Relaxed structures: R-3m Ba3P2O8(0001) on Cm ScAl3N4(010) [wurtzite (11-20)]

2 cells of Ba3P2O8(0001) on 1 of ScAl3N4(010), with [1-210] along [001]; the film is strained by +4.7% and +0.3% in the plane and −1.3% along its normal. The learned potential PET-MAD placed the film on the substrate, for up to three pairs of terminations. DFT then relaxed up to 6 Å on each side of the interface, with the rest of the substrate held and the rest of the film rigid, and the same atoms of each slab alone.

The interface (36 Al, 18 Ba, 48 N, 48 O, 12 P and 12 Sc atoms), relaxed in r2SCAN+rVV10:
174
Lattice="5.592 0 0 0.0003 10.1111 0 0 0 51.84" pbc="T T F"
Sc 2.716 4.989 6.541
N 4.553 9.406 6.622
N 4.642 4.471 6.825
N 2.858 1.934 6.907
N 2.779 6.927 6.902
Al 3.014 0.13 6.991
Al 4.407 7.66 7.026
Al 4.484 2.709 7.118
N 1.727 4.414 8.236
Sc 0.026 10.06 8.217
Al 5.574 5.096 8.314
N 0.006 2.033 8.413
Al 1.829 2.548 8.362
N 0.002 7.06 8.37
Al 1.869 7.601 8.357
N 2.005 9.515 8.355
Sc 2.772 5.04 9.893
N 4.581 9.48 9.894
Al 2.841 0.035 9.962
N 2.82 2.008 9.966
Al 4.686 2.615 10.003
N 4.776 4.523 9.959
N 2.784 7.117 9.981
Al 4.636 7.603 9.987
N 0.002 2.079 11.547
Al 1.863 2.544 11.547
N 1.758 4.414 11.547
Al 0.037 5.108 11.547
N 0.039 7.068 11.547
Al 1.907 7.681 11.547
N 1.998 9.583 11.547
Sc 0.002 10.11 11.547
Al 2.833 0.052 13.148
N 2.835 2.012 13.148
Al 4.702 2.625 13.148
N 4.794 4.527 13.148
Sc 2.797 5.054 13.148
N 2.798 7.134 13.148
Al 4.659 7.6 13.148
N 4.554 9.47 13.148
N 0.002 2.079 14.749
Al 1.863 2.544 14.749
N 1.758 4.414 14.749
Al 0.037 5.108 14.749
N 0.039 7.068 14.749
Al 1.907 7.681 14.749
N 1.998 9.583 14.749
Sc 0.002 10.11 14.749
Al 2.833 0.052 16.349
N 2.835 2.012 16.349
Al 4.702 2.625 16.349
N 4.794 4.527 16.349
Sc 2.797 5.054 16.349
N 2.798 7.134 16.349
Al 4.659 7.6 16.349
N 4.554 9.47 16.349
N 0.002 2.079 17.95
Al 1.863 2.544 17.95
N 1.758 4.414 17.95
Al 0.037 5.108 17.95
N 0.039 7.068 17.95
Al 1.907 7.681 17.95
N 1.998 9.583 17.95
Sc 0.002 10.11 17.95
Al 2.84 0.059 19.545
Al 4.692 2.617 19.544
N 2.828 7.095 19.478
Al 4.667 7.606 19.53
N 2.818 2.022 19.55
N 4.792 4.523 19.577
Sc 2.788 5.016 19.592
N 4.575 9.486 19.588
Al 1.917 7.657 20.99
N 5.543 2.052 21.138
Al 1.804 2.54 21.116
N 0.05 7.069 21.114
N 1.993 9.56 21.114
N 1.758 4.403 21.232
Al 0.023 5.087 21.213
Sc 5.577 10.077 21.262
N 2.835 7.037 22.556
N 2.737 1.996 22.744
Al 4.604 2.562 22.738
Al 4.626 7.58 22.716
Al 2.797 0.053 22.76
N 4.784 4.471 22.864
Sc 2.778 4.978 22.922
N 4.506 9.44 22.881
Al 1.639 7.813 23.651
Al 1.486 2.594 24.059
N 5.448 1.855 24.23
N 0.122 7.014 24.158
N 1.82 9.501 24.187
Al 0.124 5.182 24.431
N 1.745 4.303 24.53
Sc 5.511 9.981 24.633
O 5.148 5.096 26.268
Ba 4.041 2.59 26.487
Ba 1.547 7.483 26.721
O 0.203 10.067 26.855
O 1.38 2.182 26.982
O 4.253 7.333 27.081
O 2.713 0.062 27.227
O 2.909 5.21 27.391
P 4.306 5.832 27.399
P 1.38 0.744 27.542
O 4.993 5.622 28.757
Ba 1.37 3.892 29.041
O 1.12 0.781 29.065
O 4.182 2.529 29.112
Ba 4.342 9.213 29.059
O 1.594 7.79 29.177
P 4.213 2.451 30.645
P 1.541 7.543 30.684
O 1.564 6.029 31.037
O 4.209 0.969 31.111
O 2.948 3.173 31.193
O 5.479 3.167 31.19
O 0.244 8.195 31.235
O 2.805 8.228 31.278
Ba 1.487 0.729 31.671
Ba 4.283 5.785 31.671
Ba 1.485 4.074 33.376
Ba 4.281 9.129 33.376
O 3.019 1.659 33.896
O 5.543 1.654 33.896
O 4.285 3.868 33.94
O 0.223 6.715 33.896
O 2.747 6.71 33.896
O 1.489 8.923 33.94
P 4.282 2.387 34.428
P 1.486 7.443 34.428
Ba 1.483 0.715 35.96
O 4.284 2.357 35.964
O 1.49 4.137 35.958
Ba 4.279 5.771 35.96
O 1.488 7.413 35.964
O 4.286 9.193 35.958
P 1.486 4.101 37.494
P 4.283 9.157 37.494
O 1.489 2.62 37.978
O 0.222 4.828 38.025
O 2.747 4.835 38.028
O 4.285 7.675 37.978
O 3.018 9.883 38.025
O 5.543 9.89 38.028
Ba 4.283 2.414 38.547
Ba 1.487 7.47 38.547
Ba 1.485 0.703 40.252
Ba 4.281 5.759 40.252
O 4.284 0.497 40.815
O 0.223 3.344 40.772
O 2.747 3.34 40.771
O 1.489 5.553 40.815
O 3.019 8.4 40.772
O 5.543 8.395 40.771
P 1.486 4.072 41.291
P 4.282 9.127 41.291
O 1.484 0.806 42.81
O 1.486 4.044 42.834
O 4.28 5.861 42.81
O 4.282 9.1 42.834
Ba 4.278 2.375 42.885
Ba 1.482 7.431 42.885
P 1.483 0.729 44.353
P 4.279 5.785 44.353
O 4.281 4.302 44.819
O 1.485 9.358 44.819
O 0.221 1.428 44.911
O 2.744 1.432 44.911
O 3.017 6.484 44.911
O 5.54 6.487 44.911
Ba 1.485 4.088 45.298
Ba 4.281 9.144 45.298

The strained slab of R-3m Ba3P2O8(0001) alone (18 Ba, 48 O and 12 P atoms), relaxed in r2SCAN+rVV10:
78
Lattice="5.592 0 0 0.0003 10.1111 0 0 0 32" pbc="T T F"
Ba 4.293 2.428 6.671
Ba 1.496 7.484 6.671
O 0.233 0.029 7.027
O 2.757 0.027 7.023
O 3.03 5.085 7.025
O 5.553 5.083 7.025
O 1.497 2.209 7.14
O 4.293 7.265 7.139
P 1.497 0.723 7.592
P 4.293 5.779 7.591
O 1.5 0.627 9.133
O 4.294 2.458 9.129
Ba 1.496 4.151 9.076
O 4.292 5.683 9.133
O 1.499 7.513 9.129
Ba 4.29 9.206 9.076
P 4.293 2.437 10.672
P 1.497 7.492 10.672
O 4.293 0.96 11.156
O 3.024 3.163 11.185
O 5.562 3.163 11.186
O 1.497 6.015 11.156
O 0.227 8.219 11.185
O 2.765 8.219 11.187
Ba 1.497 0.735 11.707
Ba 4.293 5.79 11.707
Ba 1.495 4.079 13.412
Ba 4.292 9.135 13.412
O 3.029 1.665 13.932
O 5.553 1.66 13.932
O 0.233 6.72 13.932
O 2.757 6.716 13.932
O 4.295 3.874 13.976
O 1.499 8.929 13.976
P 4.293 2.393 14.464
P 1.497 7.449 14.464
Ba 1.494 0.721 15.996
O 4.294 2.363 16
O 1.5 4.143 15.994
Ba 4.29 5.776 15.996
O 1.498 7.418 16
O 4.296 9.198 15.994
P 1.497 4.107 17.53
P 4.293 9.163 17.53
O 1.499 2.625 18.015
O 4.296 7.681 18.015
O 0.232 4.833 18.061
O 2.757 4.84 18.064
O 3.028 9.889 18.061
O 5.553 9.896 18.064
Ba 4.293 2.42 18.583
Ba 1.497 7.476 18.583
Ba 1.495 0.709 20.288
Ba 4.292 5.764 20.288
O 0.233 3.35 20.808
O 2.757 3.345 20.807
O 3.029 8.405 20.808
O 5.553 8.401 20.807
O 4.295 0.503 20.851
O 1.499 5.559 20.851
P 1.497 4.077 21.327
P 4.293 9.133 21.327
O 1.495 0.811 22.846
O 4.291 5.867 22.846
Ba 4.289 2.381 22.921
O 1.497 4.05 22.87
Ba 1.493 7.436 22.921
O 4.293 9.105 22.87
P 1.494 0.735 24.389
P 4.29 5.791 24.389
O 0.232 1.434 24.947
O 2.754 1.437 24.947
O 4.291 4.308 24.855
O 3.028 6.489 24.947
O 5.55 6.493 24.947
O 1.495 9.364 24.855
Ba 1.496 4.094 25.334
Ba 4.292 9.15 25.334
